Relaxed structures from a DFT study of CHNH2 adsorbed on Al/Co-terminated CoAl(110)

They can include metastable forms and reference structures, such as a clean host or a free molecule. Learned potentials proposed many of the starting structures, and made any amorphous part.

A slab (Al32CCo32H3N), relaxed in rev-vdW-DF2 with the first 32 atoms held:
69
Lattice="9.8332 0 0 -3.2777 9.2708 0 0 0 22.5" pbc="T T F"
Al 0 0 6
Co 2.458 0 6
Al 4.917 0 6
Co 7.375 0 6
Co -0.819 2.318 6
Al 1.639 2.318 6
Co 4.097 2.318 6
Al 6.555 2.318 6
Al -1.639 4.635 6
Co 0.819 4.635 6
Al 3.278 4.635 6
Co 5.736 4.635 6
Co -2.458 6.953 6
Al 0 6.953 6
Co 2.458 6.953 6
Al 4.917 6.953 6
Co 0.819 1.159 8.007
Al 3.278 1.159 8.007
Co 5.736 1.159 8.007
Al 8.194 1.159 8.007
Al 0 3.477 8.007
Co 2.458 3.477 8.007
Al 4.917 3.477 8.007
Co 7.375 3.477 8.007
Co -0.819 5.794 8.007
Al 1.639 5.794 8.007
Co 4.097 5.794 8.007
Al 6.555 5.794 8.007
Al -1.639 8.112 8.007
Co 0.819 8.112 8.007
Al 3.278 8.112 8.007
Co 5.736 8.112 8.007
Al 0.001 0.001 10.001
Al 4.912 0.003 10.03
Co 7.354 0.012 10.018
Al 1.623 2.328 10.011
Co 4.11 2.313 10
Co 9.004 2.319 9.996
Al -1.637 4.635 10.02
Co 0.818 4.646 10
Al 3.277 4.638 10
Co 5.744 4.623 9.992
Al 4.935 6.941 10.013
Co -2.446 6.952 9.999
Al 0.002 6.954 10.04
Co 2.451 6.961 10.003
Co -0.815 9.255 9.985
Al 6.553 2.308 10.06
Co 0.788 1.143 11.932
Co 2.475 3.507 11.932
Co 4.092 5.754 11.929
Co 5.792 8.128 11.929
Al 3.171 1.205 11.991
Co 7.394 3.493 11.961
Co -0.822 5.782 11.958
Al 3.398 8.033 12.039
Al 8.211 1.162 12.121
Al 0.023 3.469 12.139
Al 4.924 3.473 12.091
Al 1.64 5.816 12.136
Al 6.547 5.803 12.136
Co 0.855 8.214 12.072
Co 5.733 1.057 12.151
Al -1.608 8.116 12.153
C 1.926 8.844 13.505
N 5.192 0.894 14.072
H 2.619 8.218 14.116
H 4.282 1.281 14.346
H 5.903 1.1 14.782

A slab (Al32CCo32H3N), relaxed in rev-vdW-DF2 with the first 32 atoms held:
69
Lattice="9.8332 0 0 -3.2777 9.2708 0 0 0 22.5" pbc="T T F"
Al 0 0 6
Co 2.458 0 6
Al 4.917 0 6
Co 7.375 0 6
Co -0.819 2.318 6
Al 1.639 2.318 6
Co 4.097 2.318 6
Al 6.555 2.318 6
Al -1.639 4.635 6
Co 0.819 4.635 6
Al 3.278 4.635 6
Co 5.736 4.635 6
Co -2.458 6.953 6
Al 0 6.953 6
Co 2.458 6.953 6
Al 4.917 6.953 6
Co 0.819 1.159 8.007
Al 3.278 1.159 8.007
Co 5.736 1.159 8.007
Al 8.194 1.159 8.007
Al 0 3.477 8.007
Co 2.458 3.477 8.007
Al 4.917 3.477 8.007
Co 7.375 3.477 8.007
Co -0.819 5.794 8.007
Al 1.639 5.794 8.007
Co 4.097 5.794 8.007
Al 6.555 5.794 8.007
Al -1.639 8.112 8.007
Co 0.819 8.112 8.007
Al 3.278 8.112 8.007
Co 5.736 8.112 8.007
Co 2.453 0.008 10
Al 9.832 0.001 10.02
Co -0.807 2.317 9.997
Al 1.645 2.322 10.029
Co 4.106 2.333 10.025
Al 6.567 2.309 10.025
Al -1.638 4.641 9.99
Co 0.82 4.629 9.99
Al 3.276 4.637 10.024
Co 5.724 4.622 10.025
Al 4.915 6.946 10.029
Al -0.011 6.961 10.017
Co 2.465 6.955 9.99
Co 7.366 6.956 10
Al 1.634 9.268 9.99
Co 4.102 9.259 9.997
Co 5.723 1.085 11.912
Co 7.44 3.514 11.912
Co -0.862 5.773 11.933
Co 0.825 8.159 11.933
Co 0.816 1.167 11.95
Co 2.506 3.587 12.044
Co 4.009 5.713 12.044
Co 5.727 8.113 11.95
Al 3.257 1.193 12.125
Al 8.177 1.171 12.121
Al 6.516 5.802 12.125
Al 1.547 5.859 12.055
Al -1.632 8.107 12.132
Al 0.041 3.486 12.16
Al 3.283 8.07 12.159
Al 5.042 3.388 12.26
C 3.404 4.546 13.5
N 4.517 3.759 14.154
H 2.775 4.992 14.29
H 4.165 2.982 14.729
H 5.133 4.349 14.728

A slab (Al32CCo32H3N), relaxed in rev-vdW-DF2 with the first 32 atoms held:
69
Lattice="9.8332 0 0 -3.2777 9.2708 0 0 0 22.5" pbc="T T F"
Al 0 0 6
Co 2.458 0 6
Al 4.917 0 6
Co 7.375 0 6
Co -0.819 2.318 6
Al 1.639 2.318 6
Co 4.097 2.318 6
Al 6.555 2.318 6
Al -1.639 4.635 6
Co 0.819 4.635 6
Al 3.278 4.635 6
Co 5.736 4.635 6
Co -2.458 6.953 6
Al 0 6.953 6
Co 2.458 6.953 6
Al 4.917 6.953 6
Co 0.819 1.159 8.007
Al 3.278 1.159 8.007
Co 5.736 1.159 8.007
Al 8.194 1.159 8.007
Al 0 3.477 8.007
Co 2.458 3.477 8.007
Al 4.917 3.477 8.007
Co 7.375 3.477 8.007
Co -0.819 5.794 8.007
Al 1.639 5.794 8.007
Co 4.097 5.794 8.007
Al 6.555 5.794 8.007
Al -1.639 8.112 8.007
Co 0.819 8.112 8.007
Al 3.278 8.112 8.007
Co 5.736 8.112 8.007
Co 2.441 0.004 10.006
Al 4.906 0.006 10.007
Co -0.809 2.303 10.006
Al 1.641 2.321 10.03
Co 4.085 2.324 10.006
Al 6.544 2.326 10.015
Al -1.63 4.628 10.007
Co 0.829 4.626 10.006
Al 3.282 4.642 10.034
Co 5.734 4.649 10.003
Al 0.012 6.945 10.015
Co 2.472 6.956 10.003
Al 4.916 6.953 10
Co 7.365 6.957 10.011
Co 4.104 9.262 10.011
Al 6.548 9.261 9.994
Co 5.696 1.166 11.936
Co 7.378 3.495 11.932
Co -0.799 5.759 11.936
Co 0.835 8.121 11.932
Co 0.729 1.031 12.018
Co 2.461 3.48 11.965
Co 4.15 5.869 11.977
Al 3.242 1.144 12.144
Al 8.1 1.216 12.115
Al -0.002 3.438 12.144
Al 4.923 3.493 12.139
Al 1.652 5.806 12.139
Al 6.611 5.781 12.114
Al -1.554 8.042 12.115
Al 3.247 8.16 12.114
Co 5.781 8.176 12.075
H 4.951 6.999 12.97
C 0.01 0.012 13.351
N -3.276 9.27 14.69
H 0.502 0.707 15.226
H 6.052 8.555 15.213

A slab (Al32CCo32H3N), relaxed in rev-vdW-DF2 with the first 32 atoms held:
69
Lattice="9.8332 0 0 -3.2777 9.2708 0 0 0 22.5" pbc="T T F"
Al 0 0 6
Co 2.458 0 6
Al 4.917 0 6
Co 7.375 0 6
Co -0.819 2.318 6
Al 1.639 2.318 6
Co 4.097 2.318 6
Al 6.555 2.318 6
Al -1.639 4.635 6
Co 0.819 4.635 6
Al 3.278 4.635 6
Co 5.736 4.635 6
Co -2.458 6.953 6
Al 0 6.953 6
Co 2.458 6.953 6
Al 4.917 6.953 6
Co 0.819 1.159 8.007
Al 3.278 1.159 8.007
Co 5.736 1.159 8.007
Al 8.194 1.159 8.007
Al 0 3.477 8.007
Co 2.458 3.477 8.007
Al 4.917 3.477 8.007
Co 7.375 3.477 8.007
Co -0.819 5.794 8.007
Al 1.639 5.794 8.007
Co 4.097 5.794 8.007
Al 6.555 5.794 8.007
Al -1.639 8.112 8.007
Co 0.819 8.112 8.007
Al 3.278 8.112 8.007
Co 5.736 8.112 8.007
Al 4.916 0 10.015
Co 7.373 0.002 9.995
Al 1.636 2.314 10.043
Co 4.077 2.332 10.007
Al 6.555 2.319 10.017
Co 9.013 2.316 9.993
Al -1.639 4.635 10.015
Co 0.839 4.622 10.007
Al 3.28 4.639 10.043
Co 5.735 4.638 9.996
Co -2.457 6.952 9.995
Al 0.001 6.953 10.017
Co 2.461 6.953 9.996
Al 4.922 6.96 10.014
Co -0.821 9.269 9.994
Al 6.55 9.264 10.008
Co 0.788 1.116 11.931
Co 5.733 1.159 11.931
Co 7.375 3.481 11.945
Co -0.819 5.792 11.93
Co 4.122 5.83 11.935
Co 0.823 8.114 11.946
Co 5.741 8.119 11.947
Al 3.279 1.147 12.097
Al -0.013 3.475 12.096
Co 2.458 3.479 12.114
Al 4.93 3.474 12.103
Al 1.631 5.806 12.104
Al 6.566 5.802 12.146
Al 3.281 8.124 12.146
Al 8.183 1.16 12.15
Al -1.635 8.102 12.15
C 2.462 3.49 13.954
H 1.299 1.882 14.472
H 3.016 4.26 14.517
N 1.863 2.665 14.817
H 1.942 2.782 15.826

A slab (Al32CCo32H3N), relaxed in rev-vdW-DF2 with the first 32 atoms held:
69
Lattice="9.8332 0 0 -3.2777 9.2708 0 0 0 22.5" pbc="T T F"
Al 0 0 6
Co 2.458 0 6
Al 4.917 0 6
Co 7.375 0 6
Co -0.819 2.318 6
Al 1.639 2.318 6
Co 4.097 2.318 6
Al 6.555 2.318 6
Al -1.639 4.635 6
Co 0.819 4.635 6
Al 3.278 4.635 6
Co 5.736 4.635 6
Co -2.458 6.953 6
Al 0 6.953 6
Co 2.458 6.953 6
Al 4.917 6.953 6
Co 0.819 1.159 8.007
Al 3.278 1.159 8.007
Co 5.736 1.159 8.007
Al 8.194 1.159 8.007
Al 0 3.477 8.007
Co 2.458 3.477 8.007
Al 4.917 3.477 8.007
Co 7.375 3.477 8.007
Co -0.819 5.794 8.007
Al 1.639 5.794 8.007
Co 4.097 5.794 8.007
Al 6.555 5.794 8.007
Al -1.639 8.112 8.007
Co 0.819 8.112 8.007
Al 3.278 8.112 8.007
Co 5.736 8.112 8.007
Co 2.452 0.002 9.989
Al 4.906 0.009 10.018
Co -0.81 2.31 9.988
Al 1.643 2.316 10.014
Co 4.096 2.325 9.992
Al 6.56 2.316 9.991
Al -1.624 4.625 10.011
Co 0.829 4.63 9.989
Al 3.281 4.639 10.035
Co 5.727 4.637 9.999
Al 0.004 6.949 9.991
Co 2.481 6.962 10.041
Al 4.918 6.956 10.026
Co 7.366 6.961 10.003
Co 4.099 9.244 10.031
Al 6.552 9.263 10.048
Co 5.752 1.216 11.918
Co 7.388 3.433 11.929
Co 2.458 3.456 11.946
Co -0.777 5.8 11.927
Co 0.776 8.081 11.916
Co 0.844 1.174 11.95
Al 6.673 5.706 12.044
Co 4.228 5.777 12.046
Al 3.304 1.144 12.135
Al 8.208 1.158 12.066
Al 0.002 3.479 12.141
Al 4.928 3.463 12.134
Al 1.644 5.782 12.086
Co 5.785 8.021 12.102
Al -1.615 8.108 12.111
Al 3.125 8.227 12.21
C 4.374 7.261 13.373
H 4.187 6.139 13.717
N 5.461 7.816 14.085
H 6.078 7.189 14.614
H 5.296 8.697 14.577
